Relaxed surfaces of Bi2Te2S (R-3m)

Miller indices refer to the conventional cell with roughly a = 4.3 Å, c = 30.7 Å. A slab's termination, or an adsorbate's site, needn't be the most stable one. Unless it was free, the lattice is the bulk crystal's, which may come from another functional.

A (0001) slab (4 Bi, 2 S and 4 Te atoms), relaxed in r2SCAN+D4:
10
Lattice="4.2604 0 0 -2.1302 3.6896 0 0 0 31.736" pbc="T T F"
Te 0 0 7.238
Bi 2.13 1.23 9.006
S 0 2.46 10.747
Bi 0 0 12.482
Te 2.13 1.23 14.255
Te 0 2.46 17.481
Bi 0 0 19.254
S 2.13 1.23 20.989
Bi 0 2.46 22.73
Te 0 0 24.498
